Relaxed structures from a DFT study of these cases:
- MoF6 adsorbed on bare Cu(111)
- the reaction MoF6 → MoF5* + F* on bare Cu(111)

They can include metastable forms and reference structures, such as a clean host or a free molecule. Learned potentials proposed many of the starting structures, and made any amorphous part.

A slab (Cu64F6Mo), relaxed in r2SCAN+rVV10 with the first 32 atoms held:
71
Lattice="10.07 0 0 -5.035 8.7209 0 0 0 25" pbc="T T F"
Cu 0 1.454 6
Cu 2.518 1.454 6
Cu 5.035 1.454 6
Cu 7.552 1.454 6
Cu -1.259 3.634 6
Cu 1.259 3.634 6
Cu 3.776 3.634 6
Cu 6.294 3.634 6
Cu -2.518 5.814 6
Cu 0 5.814 6
Cu 2.518 5.814 6
Cu 5.035 5.814 6
Cu -3.776 7.994 6
Cu -1.259 7.994 6
Cu 1.259 7.994 6
Cu 3.776 7.994 6
Cu 1.259 0.727 8.056
Cu 3.776 0.727 8.056
Cu 6.294 0.727 8.056
Cu 8.811 0.727 8.056
Cu 0 2.907 8.056
Cu 2.518 2.907 8.056
Cu 5.035 2.907 8.056
Cu 7.552 2.907 8.056
Cu -1.259 5.087 8.056
Cu 1.259 5.087 8.056
Cu 3.776 5.087 8.056
Cu 6.294 5.087 8.056
Cu -2.518 7.267 8.056
Cu 0 7.267 8.056
Cu 2.518 7.267 8.056
Cu 5.035 7.267 8.056
Cu 2.514 0.002 10.087
Cu 5.028 0.003 10.088
Cu 7.542 0.002 10.088
Cu 10.063 0.003 10.095
Cu 1.252 2.185 10.095
Cu 3.77 2.194 10.11
Cu 6.287 2.194 10.11
Cu 8.804 2.184 10.095
Cu -0.007 4.368 10.087
Cu 2.52 4.36 10.11
Cu 7.536 4.359 10.11
Cu -1.265 6.545 10.087
Cu 1.251 6.545 10.088
Cu 3.778 6.539 10.111
Cu 6.278 6.539 10.11
Cu 5.028 4.364 10.155
Cu 2.497 1.441 12.118
Cu 5.027 1.43 12.11
Cu 7.556 1.441 12.12
Cu -0.009 1.458 12.133
Cu -1.246 3.637 12.119
Cu 1.228 3.637 12.119
Cu -2.502 5.833 12.109
Cu -0.009 5.822 12.128
Cu 2.484 5.834 12.111
Cu -3.776 8.018 12.118
Cu -1.265 7.998 12.128
Cu 1.248 7.998 12.129
Cu 3.759 8.018 12.12
Cu 3.739 3.623 12.178
Cu 6.314 3.622 12.18
Cu 5.026 5.852 12.18
F 3.718 3.612 14.294
F 6.32 3.618 14.305
F 5.03 5.859 14.307
Mo 5.013 4.357 15.522
F 5.014 2.792 16.484
F 3.661 5.144 16.486
F 6.345 5.122 16.532

A slab (Cu64F6Mo), relaxed in r2SCAN+rVV10 with the first 32 atoms held:
71
Lattice="10.07 0 0 -5.035 8.7209 0 0 0 25" pbc="T T F"
Cu 0 1.454 6
Cu 2.518 1.454 6
Cu 5.035 1.454 6
Cu 7.552 1.454 6
Cu -1.259 3.634 6
Cu 1.259 3.634 6
Cu 3.776 3.634 6
Cu 6.294 3.634 6
Cu -2.518 5.814 6
Cu 0 5.814 6
Cu 2.518 5.814 6
Cu 5.035 5.814 6
Cu -3.776 7.994 6
Cu -1.259 7.994 6
Cu 1.259 7.994 6
Cu 3.776 7.994 6
Cu 1.259 0.727 8.056
Cu 3.776 0.727 8.056
Cu 6.294 0.727 8.056
Cu 8.811 0.727 8.056
Cu 0 2.907 8.056
Cu 2.518 2.907 8.056
Cu 5.035 2.907 8.056
Cu 7.552 2.907 8.056
Cu -1.259 5.087 8.056
Cu 1.259 5.087 8.056
Cu 3.776 5.087 8.056
Cu 6.294 5.087 8.056
Cu -2.518 7.267 8.056
Cu 0 7.267 8.056
Cu 2.518 7.267 8.056
Cu 5.035 7.267 8.056
Cu 2.511 0.005 10.091
Cu 5.036 0.009 10.132
Cu 7.538 0.009 10.132
Cu 10.063 0.005 10.091
Cu 1.252 2.187 10.086
Cu 3.778 2.179 10.109
Cu 6.287 2.175 10.133
Cu 8.796 2.179 10.109
Cu -0.004 4.363 10.086
Cu 2.508 4.363 10.086
Cu 5.027 4.363 10.091
Cu 7.547 4.364 10.091
Cu -1.264 6.544 10.092
Cu 3.768 6.544 10.091
Cu 6.287 6.545 10.096
Cu 1.252 6.555 10.109
Cu 0.012 1.457 12.118
Cu 2.489 1.457 12.118
Cu 1.25 3.638 12.124
Cu -1.258 3.656 12.117
Cu 3.758 3.657 12.117
Cu 6.286 3.671 12.111
Cu -2.529 5.821 12.133
Cu -0.019 5.802 12.117
Cu 2.519 5.802 12.117
Cu 5.029 5.82 12.133
Cu -3.785 7.996 12.133
Cu -1.296 7.984 12.112
Cu 3.796 7.982 12.111
Cu 5 1.474 12.18
Cu 7.57 1.473 12.18
Cu 1.25 7.97 12.178
F 4.994 1.495 14.299
F 7.591 1.472 14.301
F 1.25 7.952 14.3
Mo 6.286 0.731 15.519
F 6.305 2.283 16.504
F -0.109 8.678 16.481
F 2.588 8.673 16.514

A slab (Cu64F6Mo), relaxed in r2SCAN+rVV10 with the first 32 atoms held:
71
Lattice="10.07 0 0 -5.035 8.7209 0 0 0 25" pbc="T T F"
Cu 0 1.454 6
Cu 2.518 1.454 6
Cu 5.035 1.454 6
Cu 7.552 1.454 6
Cu -1.259 3.634 6
Cu 1.259 3.634 6
Cu 3.776 3.634 6
Cu 6.294 3.634 6
Cu -2.518 5.814 6
Cu 0 5.814 6
Cu 2.518 5.814 6
Cu 5.035 5.814 6
Cu -3.776 7.994 6
Cu -1.259 7.994 6
Cu 1.259 7.994 6
Cu 3.776 7.994 6
Cu 1.259 0.727 8.056
Cu 3.776 0.727 8.056
Cu 6.294 0.727 8.056
Cu 8.811 0.727 8.056
Cu 0 2.907 8.056
Cu 2.518 2.907 8.056
Cu 5.035 2.907 8.056
Cu 7.552 2.907 8.056
Cu -1.259 5.087 8.056
Cu 1.259 5.087 8.056
Cu 3.776 5.087 8.056
Cu 6.294 5.087 8.056
Cu -2.518 7.267 8.056
Cu 0 7.267 8.056
Cu 2.518 7.267 8.056
Cu 5.035 7.267 8.056
Cu 2.513 0.002 10.088
Cu 5.025 0.004 10.087
Cu 7.545 0.003 10.09
Cu 10.065 0.002 10.092
Cu 1.253 2.183 10.09
Cu 3.77 2.194 10.11
Cu 6.285 2.184 10.092
Cu 8.804 2.184 10.094
Cu -0.007 4.367 10.09
Cu 2.519 4.37 10.133
Cu 5.02 4.369 10.131
Cu 7.545 4.366 10.09
Cu -1.264 6.547 10.088
Cu 1.26 6.54 10.11
Cu 3.77 6.536 10.133
Cu 6.279 6.54 10.109
Cu 2.497 1.441 12.118
Cu 5.037 1.443 12.122
Cu -0.013 1.459 12.129
Cu 7.546 1.462 12.13
Cu -1.266 3.635 12.13
Cu 1.221 3.622 12.109
Cu 6.314 3.624 12.111
Cu -2.504 5.818 12.118
Cu -0.026 5.817 12.122
Cu -3.777 8.016 12.121
Cu -1.267 7.999 12.127
Cu 1.24 8.019 12.119
Cu 3.766 8.032 12.111
Cu 3.767 3.61 12.179
Cu 2.484 5.836 12.18
Cu 5.054 5.833 12.177
F 3.784 3.594 14.302
F 2.473 5.841 14.3
F 5.074 5.846 14.294
Mo 3.776 5.097 15.517
F 2.426 4.32 16.491
F 5.121 4.32 16.501
F 3.785 6.661 16.481

A slab (Cu64F6Mo), relaxed in r2SCAN+rVV10 with the first 32 atoms held:
71
Lattice="10.07 0 0 -5.035 8.7209 0 0 0 25" pbc="T T F"
Cu 0 1.454 6
Cu 2.518 1.454 6
Cu 5.035 1.454 6
Cu 7.552 1.454 6
Cu -1.259 3.634 6
Cu 1.259 3.634 6
Cu 3.776 3.634 6
Cu 6.294 3.634 6
Cu -2.518 5.814 6
Cu 0 5.814 6
Cu 2.518 5.814 6
Cu 5.035 5.814 6
Cu -3.776 7.994 6
Cu -1.259 7.994 6
Cu 1.259 7.994 6
Cu 3.776 7.994 6
Cu 1.259 0.727 8.056
Cu 3.776 0.727 8.056
Cu 6.294 0.727 8.056
Cu 8.811 0.727 8.056
Cu 0 2.907 8.056
Cu 2.518 2.907 8.056
Cu 5.035 2.907 8.056
Cu 7.552 2.907 8.056
Cu -1.259 5.087 8.056
Cu 1.259 5.087 8.056
Cu 3.776 5.087 8.056
Cu 6.294 5.087 8.056
Cu -2.518 7.267 8.056
Cu 0 7.267 8.056
Cu 2.518 7.267 8.056
Cu 5.035 7.267 8.056
Cu 2.51 0.004 10.087
Cu 10.064 0.005 10.086
Cu 1.252 2.183 10.087
Cu 3.766 2.182 10.087
Cu 6.287 2.184 10.096
Cu 8.808 2.183 10.088
Cu -0.006 4.374 10.11
Cu 2.511 4.375 10.11
Cu 5.028 4.365 10.096
Cu 7.546 4.365 10.096
Cu -1.256 6.54 10.11
Cu 3.761 6.54 10.11
Cu 6.287 6.548 10.088
Cu 0.002 8.719 10.111
Cu 2.502 8.719 10.111
Cu 1.252 6.545 10.154
Cu -0.005 1.458 12.126
Cu 2.507 1.456 12.126
Cu 5.017 1.478 12.12
Cu 7.553 1.477 12.119
Cu -1.279 3.621 12.12
Cu 1.252 3.611 12.11
Cu 3.78 3.621 12.12
Cu 6.285 3.639 12.135
Cu -2.547 5.818 12.12
Cu 5.048 5.818 12.122
Cu -3.785 8.003 12.126
Cu -1.292 8.013 12.11
Cu 3.792 8.014 12.109
Cu -0.038 5.803 12.178
Cu 2.538 5.801 12.178
Cu 1.25 8.032 12.181
F -0.035 5.773 14.298
F 2.562 5.802 14.299
F 1.235 8.035 14.3
Mo 1.255 6.535 15.519
F 1.271 4.978 16.496
F -0.101 7.297 16.497
F 2.597 7.322 16.498

A slab (Cu64F6Mo), relaxed in r2SCAN+rVV10 with the first 32 atoms held:
71
Lattice="10.07 0 0 -5.035 8.7209 0 0 0 25" pbc="T T F"
Cu 0 1.454 6
Cu 2.518 1.454 6
Cu 5.035 1.454 6
Cu 7.552 1.454 6
Cu -1.259 3.634 6
Cu 1.259 3.634 6
Cu 3.776 3.634 6
Cu 6.294 3.634 6
Cu -2.518 5.814 6
Cu 0 5.814 6
Cu 2.518 5.814 6
Cu 5.035 5.814 6
Cu -3.776 7.994 6
Cu -1.259 7.994 6
Cu 1.259 7.994 6
Cu 3.776 7.994 6
Cu 1.259 0.727 8.056
Cu 3.776 0.727 8.056
Cu 6.294 0.727 8.056
Cu 8.811 0.727 8.056
Cu 0 2.907 8.056
Cu 2.518 2.907 8.056
Cu 5.035 2.907 8.056
Cu 7.552 2.907 8.056
Cu -1.259 5.087 8.056
Cu 1.259 5.087 8.056
Cu 3.776 5.087 8.056
Cu 6.294 5.087 8.056
Cu -2.518 7.267 8.056
Cu 0 7.267 8.056
Cu 2.518 7.267 8.056
Cu 5.035 7.267 8.056
Cu 2.511 0.004 10.087
Cu 5.027 0.004 10.087
Cu 1.255 2.182 10.088
Cu 3.769 2.183 10.087
Cu 6.284 2.182 10.087
Cu 8.804 2.184 10.096
Cu -0.006 4.365 10.096
Cu 2.511 4.374 10.111
Cu 5.028 4.375 10.11
Cu 7.545 4.365 10.096
Cu -1.267 6.548 10.088
Cu 1.261 6.54 10.11
Cu 6.277 6.539 10.111
Cu 2.519 8.719 10.11
Cu 5.019 8.719 10.109
Cu 3.769 6.544 10.155
Cu 0 1.477 12.12
Cu 2.512 1.457 12.127
Cu 5.024 1.456 12.127
Cu 7.535 1.477 12.121
Cu -1.268 3.639 12.135
Cu 1.238 3.621 12.12
Cu 3.768 3.61 12.109
Cu 6.298 3.621 12.119
Cu -2.506 5.817 12.121
Cu -0.031 5.817 12.12
Cu -3.761 8.013 12.11
Cu -1.268 8.002 12.127
Cu 1.225 8.013 12.11
Cu 2.479 5.803 12.179
Cu 5.055 5.802 12.181
Cu 3.768 8.032 12.178
F 2.467 5.791 14.298
F 5.064 5.799 14.3
F 3.754 8.046 14.297
Mo 3.762 6.547 15.518
F 3.766 4.994 16.502
F 2.41 7.316 16.499
F 5.106 7.334 16.492

A slab (Cu64F6Mo), relaxed in r2SCAN+rVV10 with the first 32 atoms held:
71
Lattice="10.07 0 0 -5.035 8.7209 0 0 0 25" pbc="T T F"
Cu 0 1.454 6
Cu 2.518 1.454 6
Cu 5.035 1.454 6
Cu 7.552 1.454 6
Cu -1.259 3.634 6
Cu 1.259 3.634 6
Cu 3.776 3.634 6
Cu 6.294 3.634 6
Cu -2.518 5.814 6
Cu 0 5.814 6
Cu 2.518 5.814 6
Cu 5.035 5.814 6
Cu -3.776 7.994 6
Cu -1.259 7.994 6
Cu 1.259 7.994 6
Cu 3.776 7.994 6
Cu 1.259 0.727 8.056
Cu 3.776 0.727 8.056
Cu 6.294 0.727 8.056
Cu 8.811 0.727 8.056
Cu 0 2.907 8.056
Cu 2.518 2.907 8.056
Cu 5.035 2.907 8.056
Cu 7.552 2.907 8.056
Cu -1.259 5.087 8.056
Cu 1.259 5.087 8.056
Cu 3.776 5.087 8.056
Cu 6.294 5.087 8.056
Cu -2.518 7.267 8.056
Cu 0 7.267 8.056
Cu 2.518 7.267 8.056
Cu 5.035 7.267 8.056
Cu 2.51 0.004 10.098
Cu 5.026 0.004 10.093
Cu 7.544 0 10.089
Cu 10.065 0.004 10.097
Cu 1.252 2.183 10.097
Cu 3.77 2.189 10.107
Cu 6.287 2.19 10.112
Cu 8.805 2.184 10.097
Cu -0.005 4.368 10.09
Cu 2.516 4.365 10.103
Cu 5.036 4.36 10.13
Cu 7.541 4.361 10.112
Cu -1.267 6.546 10.094
Cu 1.248 6.547 10.09
Cu 3.772 6.539 10.103
Cu 6.282 6.541 10.109
Cu 5.019 1.44 12.126
Cu 7.561 1.434 12.117
Cu -0.004 1.456 12.135
Cu 2.503 1.452 12.138
Cu -1.237 3.636 12.116
Cu 1.244 3.636 12.128
Cu 3.747 3.618 12.14
Cu -2.513 5.835 12.127
Cu -0.013 5.822 12.132
Cu 2.475 5.837 12.111
Cu 5.033 5.846 12.143
Cu -3.783 8.008 12.138
Cu -1.268 8 12.134
Cu 1.245 8.002 12.131
Cu 3.766 8.007 12.126
Cu 6.316 3.62 12.168
F 4.17 4.921 14.081
F 6.46 3.549 14.247
F 6.199 5.866 15.317
F 4.323 2.729 15.392
Mo 5.265 4.3 15.593
F 4.086 5.034 16.802
F 6.342 3.694 16.956

A slab (Cu64F6Mo, net moment 1.1 μB), relaxed in r2SCAN+rVV10 with the first 32 atoms held:
71
Lattice="10.07 0 0 -5.035 8.7209 0 0 0 25" pbc="T T F"
Cu 0 1.454 6
Cu 2.518 1.454 6
Cu 5.035 1.454 6
Cu 7.552 1.454 6
Cu -1.259 3.634 6
Cu 1.259 3.634 6
Cu 3.776 3.634 6
Cu 6.294 3.634 6
Cu -2.518 5.814 6
Cu 0 5.814 6
Cu 2.518 5.814 6
Cu 5.035 5.814 6
Cu -3.776 7.994 6
Cu -1.259 7.994 6
Cu 1.259 7.994 6
Cu 3.776 7.994 6
Cu 1.259 0.727 8.056
Cu 3.776 0.727 8.056
Cu 6.294 0.727 8.056
Cu 8.811 0.727 8.056
Cu 0 2.907 8.056
Cu 2.518 2.907 8.056
Cu 5.035 2.907 8.056
Cu 7.552 2.907 8.056
Cu -1.259 5.087 8.056
Cu 1.259 5.087 8.056
Cu 3.776 5.087 8.056
Cu 6.294 5.087 8.056
Cu -2.518 7.267 8.056
Cu 0 7.267 8.056
Cu 2.518 7.267 8.056
Cu 5.035 7.267 8.056
Cu 2.511 0.006 10.091
Cu 5.038 0.009 10.134
Cu 7.536 0.009 10.134
Cu 10.063 0.005 10.091
Cu 1.252 2.186 10.086
Cu 3.78 2.178 10.11
Cu 6.287 2.173 10.135
Cu 8.794 2.177 10.111
Cu -0.004 4.363 10.085
Cu 2.508 4.363 10.085
Cu 5.027 4.363 10.091
Cu 7.547 4.363 10.091
Cu -1.263 6.545 10.092
Cu 3.768 6.545 10.091
Cu 6.287 6.545 10.095
Cu 1.252 6.556 10.11
Cu 0.013 1.457 12.118
Cu 2.488 1.458 12.118
Cu 1.251 3.638 12.123
Cu -1.256 3.657 12.115
Cu 3.757 3.657 12.117
Cu 6.285 3.675 12.109
Cu -2.529 5.821 12.133
Cu -0.021 5.799 12.114
Cu 2.522 5.798 12.115
Cu 5.03 5.82 12.133
Cu -3.784 7.996 12.133
Cu -1.299 7.983 12.11
Cu 3.801 7.982 12.11
Cu 4.997 1.474 12.182
Cu 7.573 1.473 12.182
Cu 1.251 7.967 12.179
F 5.025 1.52 14.25
F 1.25 7.892 14.221
F 7.548 1.516 14.253
Mo 6.284 0.688 15.5
F -0.223 8.689 16.312
F 2.717 8.684 16.317
F 6.284 2.149 16.645

A slab (Cu64F6Mo, net moment 1.9 μB), relaxed in r2SCAN+rVV10 with the first 32 atoms held:
71
Lattice="10.07 0 0 -5.035 8.7209 0 0 0 25" pbc="T T F"
Cu 0 1.454 6
Cu 2.518 1.454 6
Cu 5.035 1.454 6
Cu 7.552 1.454 6
Cu -1.259 3.634 6
Cu 1.259 3.634 6
Cu 3.776 3.634 6
Cu 6.294 3.634 6
Cu -2.518 5.814 6
Cu 0 5.814 6
Cu 2.518 5.814 6
Cu 5.035 5.814 6
Cu -3.776 7.994 6
Cu -1.259 7.994 6
Cu 1.259 7.994 6
Cu 3.776 7.994 6
Cu 1.259 0.727 8.056
Cu 3.776 0.727 8.056
Cu 6.294 0.727 8.056
Cu 8.811 0.727 8.056
Cu 0 2.907 8.056
Cu 2.518 2.907 8.056
Cu 5.035 2.907 8.056
Cu 7.552 2.907 8.056
Cu -1.259 5.087 8.056
Cu 1.259 5.087 8.056
Cu 3.776 5.087 8.056
Cu 6.294 5.087 8.056
Cu -2.518 7.267 8.056
Cu 0 7.267 8.056
Cu 2.518 7.267 8.056
Cu 5.035 7.267 8.056
Cu 5.028 0.002 10.079
Cu 7.547 0.002 10.081
Cu 10.069 0 10.081
Cu 1.254 2.2 10.113
Cu 3.771 2.193 10.101
Cu 6.288 2.199 10.114
Cu 8.807 2.181 10.087
Cu 0.004 4.37 10.104
Cu 2.517 4.362 10.126
Cu 5.033 4.363 10.149
Cu 7.534 4.359 10.106
Cu -1.247 6.534 10.106
Cu 1.256 6.536 10.103
Cu 3.767 6.53 10.125
Cu 6.278 6.539 10.097
Cu -2.522 8.72 10.075
Cu -0.013 1.439 12.124
Cu 2.505 1.422 12.11
Cu 5.028 1.424 12.103
Cu 7.56 1.439 12.118
Cu -1.27 3.616 12.09
Cu -2.518 5.836 12.1
Cu 2.55 5.869 12.148
Cu -3.775 8.014 12.111
Cu -1.273 8.008 12.121
Cu 1.251 8.03 12.099
Cu 3.772 8.029 12.11
Cu 1.235 3.561 12.168
Cu 3.772 3.599 12.153
Cu 6.315 3.621 12.199
Cu -0.063 5.854 12.168
Cu 5.046 5.852 12.173
F 1.272 5.089 13.529
F 3.722 3.553 14.245
F 6.324 3.627 14.217
F 4.969 5.855 14.292
Mo 4.946 4.355 15.514
F 3.636 5.054 16.635
F 6.115 3.695 16.767
